Relaxed structures from a DFT study of the etch step (*Si)3Si• + F2(g) → (*Si)3SiF + F(g) (the dangling bond taking F from F2) on Si(111), with one H on each top Si atom

They can include metastable forms, forms that only their symmetry keeps from distorting, and reference structures, such as a clean host or a free molecule. Many lattices were held, and may come from another functional. Learned potentials proposed many of the starting structures, and made any amorphous part.

A slab (2 F, 17 H and 54 Si atoms, net moment 1 μB), relaxed in r2SCAN+rVV10 with the first 27 atoms held:
73
Lattice="11.531 0 0 -5.7655 9.9861 0 0 0 27.5" pbc="T T F"
H 1.922 1.11 6
H 5.765 1.11 6
H 9.609 1.11 6
H 0 4.438 6
H 3.844 4.438 6
H 7.687 4.438 6
H -1.922 7.767 6
H 1.922 7.767 6
H 5.766 7.767 6
Si 1.922 1.11 7.496
Si 5.765 1.11 7.496
Si 9.609 1.11 7.496
Si 0 4.438 7.496
Si 3.844 4.438 7.496
Si 7.687 4.438 7.496
Si -1.922 7.767 7.496
Si 1.922 7.767 7.496
Si 5.766 7.767 7.496
Si 0 0 8.28
Si 3.844 0 8.28
Si 7.687 0 8.28
Si -1.922 3.329 8.28
Si 1.922 3.329 8.28
Si 5.766 3.329 8.28
Si -3.844 6.657 8.28
Si 0 6.657 8.28
Si 3.844 6.657 8.28
Si 0 0.012 10.637
Si 3.847 0.003 10.629
Si 1.921 3.327 10.637
Si 5.766 3.321 10.628
Si 9.608 3.32 10.623
Si 0.008 6.663 10.624
Si 3.832 6.651 10.637
Si 7.677 6.666 10.609
Si 1.926 9.983 10.628
Si -0.001 2.236 11.444
Si 3.844 2.221 11.428
Si 7.689 2.214 11.417
Si -1.92 5.548 11.355
Si 1.909 5.535 11.446
Si 5.769 5.543 11.392
Si -3.84 8.876 11.403
Si 0.004 8.879 11.417
Si 3.849 8.873 11.416
Si 5.805 5.543 13.732
Si -1.963 5.57 13.666
Si -3.825 8.852 13.744
Si -0.013 2.209 13.804
Si 3.831 2.217 13.786
Si 7.691 2.201 13.767
Si 1.912 5.56 13.813
Si 0.014 8.88 13.767
Si 3.861 8.861 13.765
Si 1.922 1.066 14.531
Si 5.762 1.11 14.535
Si 9.604 1.085 14.543
Si 7.725 4.422 14.509
Si 3.885 4.456 14.512
Si -1.894 7.741 14.508
Si 5.79 7.75 14.518
Si 1.934 7.781 14.547
Si 0.388 4.203 14.989
H -0.708 4.833 15.78
H 1.932 1.002 16.019
H 5.775 1.1 16.029
H 9.589 1.078 16.038
H 7.748 4.468 16.001
H -1.915 7.699 16.001
H 5.798 7.742 16.011
H 1.931 7.803 16.04
F 4.006 4.51 16.121
F 1.327 3.654 16.205
